Relaxed point defects in In2SiO5 (P21/c)

Each is one defect in a periodic cell, named by the atoms that it adds and removes. Nearby atoms may have rearranged, and its site needn't be the most stable one. Unless it was free, the lattice is the bulk crystal's, which may come from another functional.

One O vacancy (In32O79Si16, charge +2), loosely relaxed in r2SCAN:
127
Lattice="7.533 -6.5627 6.6817 7.533 6.5627 6.6817 -2.6108 0 12.6894" pbc="T T T"
O 1.661 0.416 1.504
O 2.724 -2.267 3.297
In 0.654 0.927 3.363
O 2.72 0.758 3.959
In 3.681 -0.878 4.77
In 3.315 2.347 5.209
O 5.869 -0.347 5.298
O 0.06 0.476 5.393
O 4.161 -2.503 5.962
O 2.017 -1.064 6.446
Si 0.433 -0.635 6.519
O 6.735 -4.562 6.623
In 6.239 -2.391 6.563
Si 5.809 0.63 6.636
O 6.691 1.994 6.636
In 6.22 4.184 6.606
O 4.196 0.981 6.688
O 2.062 2.512 7.157
O 6.197 -0.486 7.785
In 2.961 -2.396 7.91
O 0.397 0.337 7.862
O 5.123 -2.953 8.355
O 9.171 0.184 8.356
In 2.549 0.922 8.369
O 5.145 3.586 8.418
O 8.23 -3.589 8.946
O 8.281 2.841 8.887
O 3.44 -0.772 9.138
O 1.402 -2.31 9.64
Si 5.176 -3.866 9.73
In 5.456 -0.809 9.736
In -0.677 0.917 9.68
O 6.083 -5.214 9.759
O 6.053 1.31 9.819
Si 5.115 2.661 9.783
O 3.529 2.241 9.872
O 10.36 -2.309 10.013
Si 8.648 3.967 10.01
O 7.741 5.303 9.986
In 8.166 1.031 10.061
Si 8.79 -2.694 10.152
O 1.375 0.794 10.312
O 8.015 -1.293 10.686
O 10.219 0.783 10.668
O 5.543 -2.685 10.805
O 5.523 3.782 10.89
In 2.3 -0.857 11.149
O 8.571 2.981 11.349
O 8.707 -3.703 11.431
In 11.283 -0.846 11.432
In 1.905 2.422 11.518
O 4.488 -0.294 11.583
O -1.185 0.518 11.717
In 10.776 2.425 11.789
O 13.404 -0.292 11.906
O 7.549 0.564 12.244
O 2.84 -2.502 12.286
Si 8.016 -0.976 12.409
O 11.686 -2.467 12.68
O 5.361 -4.564 12.884
In 4.906 -2.384 12.895
O 0.733 -0.991 12.872
Si -0.869 -0.587 12.871
Si 4.452 0.662 12.941
In 4.885 4.198 12.912
O 2.842 1.03 12.986
O 5.346 2.019 12.955
O 7.035 -2.065 13.08
O 9.501 -0.981 13.104
In 7.473 2.491 13.138
In 7.507 -4.224 13.229
O 7.021 4.601 13.223
Si 13.36 0.658 13.255
O 11.752 1.053 13.273
O 0.746 2.528 13.498
O 9.548 2.439 13.805
O 4.824 -0.481 14.044
In 1.705 -2.416 14.289
O 13.655 -0.477 14.386
In 10.503 -2.363 14.61
O 3.86 -2.979 14.71
In 1.271 0.882 14.68
O 3.837 3.598 14.768
In 10.335 0.942 14.974
O 7.037 2.676 15.228
O 6.964 -3.725 15.254
O 2.224 -0.783 15.502
O 11.088 -0.763 15.792
O 4.746 -5.261 16.102
Si 3.821 -3.925 16.065
In 4.282 -0.891 16.086
Si 3.801 2.652 16.129
O 4.73 1.313 16.158
O 2.224 2.215 16.206
O 8.953 -2.199 16.28
O 6.465 -1.203 16.294
Si 7.33 3.888 16.315
O 6.414 5.223 16.268
Si 7.355 -2.586 16.355
In 13.154 -0.882 16.435
In 6.792 0.95 16.542
O 11.113 2.272 16.521
O 8.907 0.788 16.757
O 4.174 -2.789 17.185
O 4.161 3.787 17.241
O 7.315 -3.512 17.726
O 7.251 2.952 17.688
In 9.871 -0.821 17.761
In 9.442 2.416 18.085
O 12.07 -0.325 18.208
O 6.318 0.541 18.551
O 10.367 -2.452 18.98
O 5.745 -1.974 19.473
O 8.269 -0.952 19.548
Si 11.979 0.655 19.534
O 10.357 1.001 19.491
In 6.197 2.482 19.543
O 5.747 4.633 19.521
In 6.231 -4.126 19.555
Si 6.649 -0.64 19.626
O 8.261 2.494 20.131
O 12.285 -0.46 20.686
In 9.249 -2.372 20.962
In 8.758 0.867 21.313
O 9.761 -0.731 22.157
In 11.828 -0.882 22.759
O 9.746 2.251 22.789

One Si vacancy (In32O80Si15, charge -4), relaxed in r2SCAN:
127
Lattice="7.533 -6.5627 6.6817 7.533 6.5627 6.6817 -2.6108 0 12.6894" pbc="T T T"
O 2.753 -2.273 3.25
O 2.727 0.74 3.885
In 3.682 -0.855 4.737
In 3.101 2.537 4.95
O -0.052 0.329 5.318
O 4.21 -2.483 5.934
O 6.566 -4.629 6.235
O 2.032 -1.046 6.419
Si 0.427 -0.667 6.472
Si 5.714 0.646 6.525
O 4.125 1.063 6.598
O 6.681 1.963 6.633
In 6.213 4.163 6.56
In 6.322 -2.52 6.71
O 2.025 2.559 7.227
O 6.022 -0.546 7.587
O 0.42 0.304 7.819
In 3.025 -2.356 7.887
In 2.616 0.921 8.289
O 5.061 -3.069 8.355
O 5.207 3.695 8.444
O 7.894 -3.955 8.512
O 8.354 2.768 8.889
O 3.553 -0.745 9.119
O 1.413 -2.216 9.587
In -0.656 0.879 9.63
O 6.001 1.401 9.731
O 5.924 -5.276 9.849
Si 5.062 -3.921 9.763
In 5.646 -0.84 9.75
O 3.508 2.343 9.811
Si 5.109 2.721 9.77
O 7.744 5.264 9.882
In 8.162 -5.368 9.978
O 7.61 -1.058 10.001
In 8.156 0.868 9.969
Si 8.671 3.95 9.977
O 10.651 -2.521 10.062
O 1.416 0.787 10.261
O 10.255 0.799 10.606
O 5.365 -2.77 10.852
O 5.486 3.824 10.91
In 2.391 -0.871 11.078
In 11.089 -0.977 11.348
O 8.559 -3.844 11.396
O 8.62 3.053 11.364
In 1.906 2.414 11.478
O 4.503 -0.262 11.55
O -1.205 0.427 11.681
O 13.25 -0.4 11.844
In 10.764 2.422 11.81
O 7.66 0.598 12.14
O 2.912 -2.499 12.292
O 0.755 -1.149 12.629
O 11.705 -2.528 12.707
Si -0.815 -0.697 12.8
O 5.4 -4.579 12.931
In 4.974 -2.395 12.916
Si 4.457 0.651 12.914
In 4.919 4.193 12.938
O 2.852 1.01 12.956
O 5.367 1.995 12.966
In 7.554 -4.212 13.119
O 7.06 -1.947 13.148
O 9.595 -1.039 13.065
Si 8.005 -0.634 13.143
Si 13.231 0.61 13.157
In 7.533 2.436 13.161
O 7.048 4.545 13.239
O 11.639 0.997 13.29
O 0.768 2.493 13.392
O 9.592 2.531 13.802
O 4.821 -0.486 14.025
In 1.732 -2.386 14.232
O -0.762 0.183 14.171
O 13.651 -0.446 14.319
In 10.568 -2.373 14.588
O 8.026 0.223 14.572
O 3.896 -2.992 14.728
In 1.25 0.898 14.673
O 3.89 3.616 14.762
In 10.115 0.893 14.989
O 6.978 -3.775 15.183
O 7.053 2.757 15.236
O 2.249 -0.789 15.4
O 11.06 -0.765 15.819
O 4.743 -5.245 16.125
Si 3.83 -3.892 16.118
In 4.28 -0.858 16.094
O 4.852 1.306 16.064
O 2.349 2.067 16.122
Si 3.869 2.605 16.075
Si 7.326 -2.665 16.325
O 6.412 -1.325 16.301
In 6.923 0.845 16.318
Si 7.359 3.921 16.336
O 6.404 5.237 16.283
O 8.922 -2.272 16.354
In 13.186 -0.845 16.429
O 10.983 2.26 16.499
O 8.939 0.766 16.997
O 4.148 -2.715 17.201
O 4.198 3.731 17.212
O 7.235 -3.658 17.648
O 7.317 2.998 17.699
In 9.899 -0.892 17.793
O 3.163 -0.176 17.8
In 9.46 2.415 18.16
O 12.022 -0.329 18.263
O 6.347 0.514 18.356
O 10.412 -2.518 19.004
O 5.777 -1.939 19.38
O 8.292 -1.069 19.388
In 6.218 -4.23 19.475
Si 6.708 -0.635 19.469
In 6.211 2.378 19.506
O 5.743 4.553 19.474
Si 12.009 0.655 19.592
O 10.415 1.063 19.634
O 8.293 2.536 20.112
O 12.392 -0.454 20.724
O 6.718 0.346 20.795
In 9.177 -2.399 20.994
In 8.792 0.941 21.345
O 9.812 -0.679 22.009
In 11.79 -0.9 22.757
O 9.76 2.292 22.82

One Si vacancy (In32O80Si15, charge -3, atomic moments summing to 0.8 μB), loosely relaxed in r2SCAN:
127
Lattice="7.533 -6.5627 6.6817 7.533 6.5627 6.6817 -2.6108 0 12.6894" pbc="T T T"
O 2.735 -2.275 3.263
O 2.734 0.729 3.862
In 3.678 -0.848 4.75
In 3.117 2.541 4.926
O -0.069 0.323 5.343
O 4.195 -2.489 5.924
O 6.646 -4.61 6.42
O 2.029 -1.058 6.414
Si 0.423 -0.685 6.487
Si 5.728 0.652 6.521
In 6.274 -2.435 6.627
O 4.131 1.041 6.556
O 6.686 1.972 6.604
In 6.218 4.161 6.557
O 2.036 2.552 7.205
O 6.051 -0.509 7.615
O 0.428 0.291 7.829
In 3.014 -2.371 7.897
O 5.092 -3.022 8.346
In 2.611 0.914 8.28
O 5.202 3.661 8.432
O 7.901 -3.849 8.619
O 8.337 2.771 8.873
O 3.54 -0.748 9.111
O 1.413 -2.222 9.605
In -0.654 0.881 9.631
Si 5.084 -3.911 9.734
In 5.624 -0.847 9.742
O 6.012 1.381 9.746
O 5.974 -5.264 9.774
O 3.51 2.317 9.809
Si 5.11 2.701 9.767
O 7.735 5.256 9.904
In 8.167 -5.464 10.048
O 7.61 -1.098 10.002
In 8.158 0.865 9.964
Si 8.656 3.933 9.981
O 10.642 -2.509 10.055
O 1.409 0.787 10.27
O 10.256 0.788 10.599
O 5.375 -2.777 10.846
O 5.475 3.815 10.9
In 2.375 -0.858 11.092
In 11.125 -0.964 11.345
O 8.562 -3.871 11.38
O 8.597 3.009 11.351
O 4.501 -0.275 11.547
In 1.91 2.419 11.473
O -1.203 0.459 11.682
O 13.288 -0.345 11.849
In 10.75 2.419 11.795
O 7.649 0.552 12.097
O 2.878 -2.486 12.295
O 11.712 -2.515 12.693
O 0.741 -1.045 12.765
Si -0.858 -0.646 12.833
O 5.399 -4.576 12.925
In 4.965 -2.396 12.9
Si 4.46 0.647 12.907
O 2.859 1.023 12.948
In 4.925 4.18 12.934
O 5.38 1.984 12.958
In 7.555 -4.209 13.125
O 7.067 -1.963 13.148
O 9.603 -1.017 13.094
Si 8.003 -0.643 13.141
Si 13.26 0.624 13.188
In 7.529 2.397 13.168
O 7.051 4.523 13.235
O 11.675 1.038 13.288
O 0.752 2.487 13.407
O 9.589 2.523 13.79
O 4.816 -0.492 14.017
O -0.904 0.307 14.17
In 1.719 -2.405 14.259
O 13.643 -0.471 14.326
O 7.986 0.269 14.536
In 10.575 -2.381 14.582
In 1.248 0.867 14.645
O 3.898 -2.988 14.714
O 3.887 3.6 14.753
In 10.115 0.879 14.966
O 6.986 -3.781 15.19
O 7.041 2.763 15.246
O 2.244 -0.8 15.424
O 11.064 -0.767 15.807
O 4.744 -5.252 16.118
Si 3.83 -3.905 16.086
In 4.286 -0.87 16.079
O 4.843 1.297 16.075
O 2.344 2.053 16.117
Si 3.864 2.599 16.074
Si 7.336 -2.658 16.32
O 8.93 -2.257 16.334
O 6.413 -1.322 16.295
In 6.918 0.851 16.322
Si 7.353 3.924 16.343
O 6.406 5.245 16.292
In 13.171 -0.859 16.422
O 11.01 2.254 16.469
O 8.944 0.771 16.974
O 4.16 -2.756 17.194
O 4.186 3.74 17.202
O 7.256 -3.631 17.656
O 7.317 3.011 17.714
In 9.901 -0.885 17.787
O 3.205 -0.247 17.836
In 9.467 2.417 18.144
O 12.032 -0.311 18.236
O 6.357 0.509 18.365
O 10.41 -2.511 19
O 5.77 -1.954 19.397
O 8.292 -1.065 19.41
In 6.222 -4.19 19.475
Si 6.705 -0.641 19.478
In 6.213 2.387 19.502
O 5.745 4.577 19.483
Si 12.013 0.652 19.577
O 10.415 1.056 19.615
O 8.29 2.526 20.11
O 12.388 -0.464 20.706
O 6.694 0.327 20.812
In 9.199 -2.409 20.999
In 8.791 0.92 21.324
O 9.817 -0.683 22.025
In 11.801 -0.899 22.752
O 9.757 2.291 22.799

One In vacancy (In31O80Si16, charge -3), loosely relaxed in r2SCAN:
127
Lattice="7.533 -6.5627 6.6817 7.533 6.5627 6.6817 -2.6108 0 12.6894" pbc="T T T"
O 1.746 0.245 1.567
O 2.712 -2.262 3.288
In 0.619 0.9 3.328
O 2.681 0.829 3.982
In 3.652 -0.837 4.746
In 3.256 2.517 5.07
O 5.822 -0.308 5.197
O 0.037 0.394 5.38
O 4.163 -2.49 5.919
In 6.239 -2.379 6.519
O 2.034 -1.052 6.458
Si 0.426 -0.687 6.517
Si 5.77 0.654 6.544
In 6.281 4.237 6.547
O 6.732 -4.544 6.559
O 4.169 1.036 6.575
O 6.689 1.983 6.624
O 2.045 2.513 7.016
O 6.101 -0.497 7.656
In 3.002 -2.431 7.915
O 0.406 0.304 7.857
O 5.181 -2.97 8.339
In 2.572 0.895 8.263
O 5.324 3.687 8.402
O 8.313 -3.738 8.863
O 8.324 2.77 8.892
O 3.505 -0.776 9.086
O 1.395 -2.22 9.616
O 3.58 2.309 9.565
O 6.03 -5.238 9.749
Si 5.106 -3.913 9.694
In 5.561 -0.869 9.705
In -0.685 0.889 9.697
O 6.072 1.291 9.719
Si 5.184 2.659 9.689
O 7.675 -1.315 9.959
In 8.199 0.848 9.968
Si 8.639 3.918 10.009
O 7.726 5.256 9.966
Si 8.546 -2.686 10.087
O 1.43 0.85 10.289
O 10.117 -2.381 10.407
O 10.212 0.769 10.597
O 5.398 -2.76 10.812
O 5.564 3.718 10.866
In 2.33 -0.847 11.103
O 8.239 -3.751 11.299
In 11.27 -0.853 11.397
O 8.591 2.998 11.37
O 4.494 -0.28 11.516
In 1.803 2.425 11.665
In 10.775 2.412 11.729
O -1.178 0.499 11.756
O 7.645 0.479 12.021
O 3.012 4.001 11.967
O 2.869 -2.508 12.259
O 11.742 -2.439 12.713
O 0.746 -1.093 12.744
O 5.384 -4.574 12.884
In 4.933 -2.412 12.882
Si -0.826 -0.635 12.876
Si 4.465 0.626 12.896
O 5.407 1.938 12.928
In 4.865 4.129 12.905
O 2.873 0.996 12.988
O 7.067 -1.975 13.131
In 7.494 -4.237 13.184
O 9.591 -0.968 13.212
Si 7.978 -0.633 13.169
Si 13.368 0.659 13.222
O 11.76 1.035 13.2
In 7.514 2.386 13.165
O 7.039 4.543 13.199
O 0.68 2.455 13.418
O 9.603 2.479 13.753
O 4.813 -0.532 13.988
In 1.676 -2.434 14.274
O 13.706 -0.411 14.397
O 7.86 0.352 14.488
In 10.561 -2.441 14.629
O 3.849 -2.984 14.688
In 1.292 1.04 14.72
O 4.098 3.603 14.788
In 10.093 0.827 14.91
O 6.94 -3.789 15.189
O 7.033 2.791 15.242
O 2.177 -0.751 15.436
O 11.076 -0.776 15.768
Si 3.79 -3.94 16.04
In 4.249 -0.877 16.048
O 4.727 -5.264 16.085
O 4.764 1.27 16.058
Si 3.864 2.645 16.073
O 8.877 -2.179 16.151
O 2.307 2.172 16.247
Si 7.314 -2.63 16.278
O 6.369 -1.305 16.286
In 6.862 0.889 16.328
O 6.401 5.275 16.319
In 13.13 -0.913 16.412
O 11.035 2.276 16.381
Si 7.329 3.941 16.35
O 8.941 0.802 16.885
O 4.121 -2.785 17.151
O 4.233 3.723 17.245
O 7.261 -3.564 17.633
In 9.843 -0.893 17.742
O 7.295 3.003 17.711
In 9.437 2.405 18.127
O 12.064 -0.285 18.171
O 6.228 0.533 18.35
O 8.288 -0.863 19.263
O 5.756 -1.956 19.397
Si 6.695 -0.626 19.416
In 6.242 -4.119 19.524
Si 12.016 0.635 19.523
In 6.214 2.397 19.511
O 5.778 4.587 19.533
O 10.425 1.043 19.57
O 8.29 2.438 20.131
O 12.379 -0.47 20.651
O 6.621 0.254 20.821
In 8.819 0.654 21.166
O 9.724 -0.781 22.245
In 11.757 -0.98 22.655
O 9.723 2.256 22.749
O 10.895 -0.348 24.62

One In vacancy (In31O80Si16, charge -2, atomic moments summing to 0.8 μB), loosely relaxed in r2SCAN:
127
Lattice="7.533 -6.5627 6.6817 7.533 6.5627 6.6817 -2.6108 0 12.6894" pbc="T T T"
O 1.736 0.248 1.554
O 2.72 -2.282 3.291
In 0.631 0.903 3.324
O 2.685 0.827 3.97
In 3.654 -0.835 4.744
In 3.239 2.513 5.075
O 5.832 -0.323 5.199
O 0.047 0.408 5.372
O 4.165 -2.496 5.906
O 6.708 -4.548 6.528
In 6.239 -2.376 6.505
O 2.036 -1.053 6.451
Si 0.431 -0.679 6.51
Si 5.772 0.645 6.542
O 4.171 1.029 6.565
O 6.691 1.975 6.612
In 6.271 4.202 6.555
O 2.042 2.511 7.03
O 6.107 -0.501 7.658
In 3.01 -2.431 7.903
O 0.409 0.31 7.852
O 5.179 -2.985 8.328
In 2.58 0.888 8.255
O 5.345 3.698 8.417
O 8.315 -3.732 8.868
O 8.323 2.771 8.877
O 3.516 -0.776 9.082
O 1.426 -2.24 9.607
O 3.582 2.328 9.552
O 6.043 -5.254 9.725
Si 5.115 -3.925 9.686
In 5.568 -0.878 9.708
In -0.652 0.922 9.699
O 6.067 1.289 9.725
Si 5.19 2.663 9.697
O 7.686 -1.306 9.967
In 8.186 0.86 9.971
Si 8.638 3.917 9.994
O 7.724 5.256 9.951
Si 8.571 -2.668 10.078
O 1.448 0.857 10.284
O 10.153 -2.342 10.374
O 10.223 0.757 10.576
O 5.419 -2.777 10.806
O 5.561 3.724 10.875
In 2.343 -0.845 11.09
O 8.312 -3.726 11.313
O 8.585 2.985 11.352
O 4.501 -0.279 11.52
In 11.132 -0.835 11.562
O -1.205 0.499 11.74
In 1.803 2.422 11.672
In 10.762 2.429 11.703
O 7.652 0.484 12.029
O 3.001 4.003 11.989
O 2.872 -2.5 12.251
O 11.73 -2.46 12.742
O 0.741 -1.074 12.725
O 5.382 -4.58 12.892
In 4.93 -2.415 12.879
Si -0.835 -0.629 12.861
Si 4.465 0.625 12.903
O 5.404 1.943 12.945
In 4.863 4.127 12.906
O 2.875 1.001 12.996
O 7.054 -1.977 13.129
In 7.495 -4.231 13.18
O 9.569 -0.991 13.221
Si 7.956 -0.634 13.178
Si 13.341 0.665 13.167
O 11.723 1.004 13.151
In 7.515 2.395 13.163
O 7.04 4.552 13.193
O 0.67 2.451 13.416
O 9.606 2.473 13.749
O 4.812 -0.535 13.994
In 1.674 -2.4 14.243
O 13.684 -0.421 14.321
O 7.861 0.347 14.499
O 3.83 -2.999 14.676
In 10.558 -2.468 14.678
In 1.293 1.045 14.722
O 4.059 3.639 14.808
In 10.076 0.835 14.937
O 6.944 -3.772 15.187
O 7.03 2.793 15.234
O 2.174 -0.746 15.435
O 11.078 -0.773 15.767
Si 3.795 -3.967 16.02
In 4.245 -0.885 16.045
In 4.344 5.56 16.005
O 4.748 -5.284 16.071
O 4.757 1.281 16.062
Si 3.852 2.647 16.087
O 8.875 -2.169 16.175
Si 7.31 -2.621 16.285
O 6.363 -1.298 16.298
In 6.855 0.893 16.332
O 2.297 2.186 16.258
Si 7.363 3.93 16.343
O 6.46 5.28 16.327
In 13.13 -0.909 16.401
O 11.046 2.259 16.392
O 8.938 0.795 16.904
O 4.103 -2.806 17.131
O 4.249 3.727 17.255
O 7.258 -3.564 17.635
O 7.309 2.994 17.699
In 9.842 -0.891 17.765
In 9.449 2.406 18.128
O 12.055 -0.278 18.18
O 6.253 0.531 18.361
O 8.308 -0.845 19.341
O 5.763 -1.958 19.4
Si 6.698 -0.626 19.436
In 6.228 -4.127 19.523
Si 12.008 0.634 19.539
In 6.213 2.408 19.494
O 5.77 4.59 19.514
O 10.414 1.041 19.607
O 8.282 2.473 20.119
O 12.358 -0.484 20.661
O 6.616 0.262 20.837
In 8.779 0.702 21.16
O 9.74 -0.779 22.314
O 9.741 2.16 22.731
O 10.816 -0.338 24.53

One interstitial O atom (In32O81Si16, charge -2), loosely relaxed in r2SCAN:
129
Lattice="7.533 -6.5627 6.6817 7.533 6.5627 6.6817 -2.6108 0 12.6894" pbc="T T T"
O 2.708 -2.279 3.287
In 0.644 0.968 3.334
O 2.713 0.767 3.959
In 3.648 -0.884 4.743
In 3.174 2.465 5.118
O 5.773 -0.294 5.196
O 0.088 0.457 5.397
O 4.153 -2.525 5.933
O 6.692 -4.576 6.516
In 6.215 -2.4 6.504
O 2.053 -1.055 6.452
Si 0.449 -0.665 6.509
Si 5.757 0.644 6.559
O 4.161 1.045 6.633
O 6.679 1.977 6.574
In 6.282 4.163 6.577
O 2.035 2.513 7.071
O 6.126 -0.496 7.667
In 3.01 -2.438 7.936
O 0.428 0.246 7.878
In 2.567 0.859 8.258
O 5.204 -2.973 8.351
O 5.258 3.632 8.44
O 8.32 -3.823 8.785
O 8.234 2.858 8.875
O 3.539 -0.789 9.107
O 1.39 -2.256 9.611
In -0.663 0.885 9.647
O 6.022 -5.268 9.747
Si 5.122 -3.924 9.699
Si 8.819 -2.542 9.746
In 5.631 -0.915 9.722
O 3.531 2.283 9.723
Si 5.147 2.643 9.747
O 6.044 1.293 9.762
O 7.747 -1.286 10.012
In 8.176 0.899 9.983
Si 8.624 3.947 10.006
O 7.721 5.296 10.014
O 1.423 0.775 10.246
O 10.384 -2.492 10.436
O 10.233 0.734 10.609
O 5.433 -2.795 10.829
O 5.478 3.749 10.896
In 2.373 -0.871 11.077
O 8.435 -3.668 11.172
O 8.578 2.977 11.351
In 11.23 -0.867 11.515
O 4.562 -0.323 11.535
In 1.933 2.382 11.459
O -1.173 0.52 11.731
In 10.736 2.399 11.759
O 7.656 0.514 12.051
O 2.882 -2.504 12.243
O 0.763 -1.044 12.74
O 11.758 -2.484 12.766
Si -0.835 -0.642 12.832
O 5.415 -4.588 12.887
In 4.936 -2.407 12.887
Si 4.477 0.611 12.893
O 2.874 0.974 12.899
O 5.384 1.955 12.946
In 4.912 4.159 12.916
In 7.533 -4.127 13.045
O 7.058 -1.954 13.119
O 9.59 -0.989 13.196
Si 7.98 -0.621 13.173
Si 13.331 0.641 13.215
O 11.715 0.998 13.235
In 7.512 2.386 13.185
O 7.051 4.563 13.164
O 0.783 2.449 13.379
O 9.591 2.485 13.762
O 4.786 -0.526 14.018
In 1.709 -2.407 14.237
O -0.857 0.221 14.229
O 13.689 -0.467 14.351
O 7.883 0.329 14.522
O 3.842 -3.043 14.643
In 10.576 -2.43 14.63
In 1.244 0.867 14.649
O 3.856 3.593 14.712
In 10.088 0.84 14.939
O 7.014 -3.8 15.148
O 6.974 2.783 15.231
O 2.22 -0.799 15.439
O 11.081 -0.774 15.8
Si 3.781 -3.953 16.012
O 4.737 -5.268 16.087
In 4.282 -0.879 16.094
O 4.758 1.294 16.083
O 2.241 2.173 16.095
Si 3.81 2.62 16.05
O 8.939 -2.227 16.234
O 6.399 -1.344 16.23
Si 7.348 -2.656 16.264
Si 7.321 3.913 16.346
O 6.393 5.253 16.33
In 13.146 -0.896 16.41
In 6.87 0.854 16.407
O 11.044 2.283 16.381
O 8.965 0.804 16.896
O 4.055 -2.789 17.108
O 4.138 3.752 17.179
O 7.322 -3.613 17.615
O 7.278 2.956 17.692
In 9.88 -0.863 17.758
In 9.44 2.407 18.134
O 12.058 -0.324 18.224
O 6.33 0.403 18.416
O 10.39 -2.513 18.943
O 5.656 -1.973 19.116
In 6.228 -4.084 19.449
O 8.376 -0.826 19.361
O 5.779 4.577 19.448
In 6.213 2.315 19.509
Si 12.018 0.646 19.561
O 10.435 1.066 19.604
Si 6.695 -0.768 19.665
O 8.303 2.52 20.103
O 12.355 -0.482 20.693
O 6.548 0.534 20.786
In 9.123 -2.364 20.901
O 7.041 -1.786 21.079
In 8.762 0.837 21.26
O 9.725 -0.788 22.131
In 11.79 -0.918 22.729
O 9.721 2.203 22.748
O 10.777 -0.322 24.56

One interstitial O atom (In32O81Si16, charge -1, atomic moments summing to 0.9 μB), loosely relaxed in r2SCAN:
129
Lattice="7.533 -6.5627 6.6817 7.533 6.5627 6.6817 -2.6108 0 12.6894" pbc="T T T"
O 2.709 -2.264 3.286
In 0.637 0.924 3.332
O 2.712 0.781 3.933
In 3.65 -0.862 4.747
In 3.187 2.476 5.076
O 5.799 -0.307 5.189
O 0.094 0.465 5.384
O 4.155 -2.513 5.93
O 2.055 -1.05 6.446
O 6.696 -4.58 6.525
In 6.203 -2.409 6.523
Si 0.452 -0.661 6.498
Si 5.766 0.639 6.546
O 4.168 1.041 6.602
O 6.693 1.97 6.57
In 6.272 4.155 6.564
O 2.043 2.509 7.049
O 6.139 -0.504 7.655
In 3.005 -2.431 7.935
O 0.424 0.261 7.861
In 2.569 0.86 8.245
O 5.191 -2.982 8.355
O 5.229 3.62 8.405
O 8.251 -3.845 8.812
O 8.245 2.842 8.879
O 3.533 -0.787 9.1
O 1.395 -2.265 9.624
In -0.659 0.875 9.635
Si 5.116 -3.93 9.708
In 5.609 -0.906 9.719
O 6.044 1.293 9.747
O 3.524 2.274 9.716
Si 5.138 2.64 9.726
O 6.016 -5.276 9.752
Si 8.723 -2.593 9.813
O 7.721 -1.285 10.003
In 8.174 0.909 9.993
Si 8.629 3.943 10.005
O 7.715 5.286 9.995
O 1.419 0.77 10.241
O 10.332 -2.42 10.341
O 10.238 0.757 10.606
O 5.442 -2.798 10.832
O 5.469 3.757 10.867
In 2.372 -0.87 11.078
O 8.477 -3.665 11.202
In 1.929 2.38 11.441
O 8.579 2.982 11.353
In 11.22 -0.843 11.518
O 4.551 -0.317 11.531
O -1.185 0.485 11.707
In 10.731 2.412 11.773
O 13.375 -0.315 11.865
O 7.659 0.506 12.053
O 2.883 -2.498 12.261
O 11.741 -2.494 12.709
O 0.765 -1.038 12.754
Si -0.837 -0.655 12.825
O 5.414 -4.587 12.903
In 4.937 -2.405 12.889
Si 4.48 0.622 12.887
O 2.875 0.987 12.905
O 5.391 1.964 12.93
In 4.926 4.163 12.901
In 7.533 -4.148 13.078
O 7.065 -1.97 13.12
O 9.593 -1 13.186
Si 7.982 -0.632 13.175
Si 13.323 0.639 13.215
O 11.711 1.001 13.239
In 7.516 2.388 13.18
O 7.055 4.568 13.151
O 0.782 2.457 13.394
O 9.592 2.487 13.767
O 4.805 -0.513 14.01
In 1.715 -2.401 14.241
O -0.874 0.258 14.197
O 13.681 -0.478 14.342
O 7.899 0.317 14.524
In 10.563 -2.438 14.619
In 1.26 0.858 14.637
O 3.864 -3.002 14.685
O 3.859 3.587 14.703
In 10.089 0.845 14.948
O 7.01 -3.792 15.172
O 6.982 2.784 15.222
O 2.222 -0.794 15.447
O 11.068 -0.784 15.792
Si 3.809 -3.936 16.042
O 4.744 -5.264 16.088
In 4.285 -0.881 16.075
O 4.75 1.296 16.088
O 2.229 2.21 16.094
Si 3.814 2.628 16.052
Si 7.341 -2.658 16.297
O 8.939 -2.253 16.27
O 6.407 -1.331 16.269
Si 7.324 3.911 16.345
O 6.396 5.248 16.317
In 13.132 -0.895 16.404
In 6.871 0.873 16.385
O 11.038 2.275 16.396
O 8.955 0.796 16.914
O 4.123 -2.786 17.151
O 4.146 3.764 17.174
O 7.298 -3.619 17.646
O 7.271 2.948 17.689
In 9.891 -0.868 17.752
In 9.448 2.416 18.133
O 12.047 -0.318 18.227
O 6.331 0.432 18.414
O 10.395 -2.521 18.941
O 5.714 -1.978 19.223
O 8.384 -0.859 19.395
In 6.232 -4.182 19.478
In 6.22 2.345 19.525
O 5.773 4.571 19.463
Si 6.725 -0.688 19.622
Si 12.014 0.647 19.57
O 10.431 1.075 19.623
O 8.306 2.527 20.108
O 12.347 -0.489 20.695
O 6.604 0.52 20.805
In 9.188 -2.386 20.882
O 6.914 -1.901 21.005
In 8.812 0.882 21.291
O 9.71 -0.798 22.121
In 11.794 -0.908 22.729
O 9.744 2.234 22.781
